Relaxed structures: Al0.75Ga0.25As/In0.125Al0.6875Ga0.1875As on GaAs(001)

Each layer is strained to the substrate's lattice, and an alloy is one quasirandom cell.

A superlattice of the two layers (Al35As48Ga9In4), relaxed in r2SCAN:
96
Lattice="7.9917 0 0 0 7.9917 0 0 0 34.3464" pbc="T T T"
Ga 4.011 4.018 0.705
Al 7.977 4.02 0.715
Al 4.011 7.973 0.72
Al 7.976 7.973 0.758
As 1.999 4.001 2.116
As 2.008 7.989 2.131
As 5.994 4.02 2.15
As 5.982 7.97 2.167
Al 2.002 2.002 3.538
Al 5.99 2.003 3.546
Al 2.002 5.992 3.548
Al 5.99 5.992 3.587
As 0.003 2 4.955
As 3.994 2.001 4.96
As 0.009 5.993 4.974
As 3.987 5.993 4.978
Al 0.004 0.006 6.379
Ga 3.994 0.005 6.387
Al 0.004 3.991 6.379
Ga 3.994 3.992 6.386
As 1.997 0.003 7.804
As 1.997 3.996 7.797
As 5.996 3.999 7.793
As 5.996 7.99 7.799
Al 2.004 2.004 9.206
Ga 5.987 2.003 9.21
Al 2.004 5.99 9.211
Al 5.987 5.989 9.216
As 0.006 2.009 10.613
As 3.991 1.998 10.632
As 0.001 5.984 10.617
As 3.994 5.995 10.637
Al 0.003 0.004 12.004
Al 0.002 3.993 12.043
Al 3.994 0.003 12.051
Ga 3.994 3.992 12.057
As 1.975 0.005 13.442
As 6.018 0.011 13.426
As 1.989 3.992 13.482
As 6.002 3.985 13.468
Al 6.012 6.011 14.834
Al 1.977 1.981 14.886
Al 6.014 1.979 14.879
Al 1.976 6.011 14.873
As 3.999 1.897 16.249
As 4.014 6.094 16.207
As 7.989 1.997 16.346
As 7.966 5.994 16.302
In 4.024 4.013 17.742
Al 7.967 4.016 17.749
Al 4.018 7.97 17.746
Al 7.969 7.971 17.753
As 2 7.891 19.119
As 1.905 4.09 19.202
As 5.99 7.99 19.218
As 6.093 3.994 19.303
In 1.985 1.975 20.669
Al 6.007 1.981 20.681
Ga 1.987 6.008 20.674
Al 6.007 6.008 20.676
As 3.998 5.998 22.094
As 7.99 6.007 22.113
As 4.087 1.993 22.176
As 7.897 1.991 22.2
Ga 4.006 4.012 23.554
Al 7.981 4.016 23.552
Al 4.007 7.975 23.557
Al 7.982 7.976 23.554
As 1.987 0.004 24.95
As 1.994 3.993 24.971
As 5.998 4.005 24.99
As 6.005 7.98 24.968
Al 1.983 1.985 26.392
Al 6.01 1.983 26.387
Ga 1.982 6.005 26.383
Al 6.007 6.004 26.38
As 4.008 6.085 27.745
As 3.998 1.901 27.765
As 0 2.001 27.848
As 7.974 5.992 27.825
In 4.019 4.006 29.274
Al 7.974 4.011 29.266
Al 4.012 7.976 29.263
Al 7.975 7.977 29.261
As 1.997 7.898 30.637
As 5.994 0 30.724
As 1.899 4.086 30.734
As 6.1 3.991 30.822
In 1.978 1.971 32.201
Al 6.013 1.976 32.195
Ga 1.982 6.015 32.191
Al 6.012 6.013 32.185
As 4 6.004 33.596
As 7.987 6.019 33.636
As 4.093 1.991 33.688
As 7.889 1.98 33.733
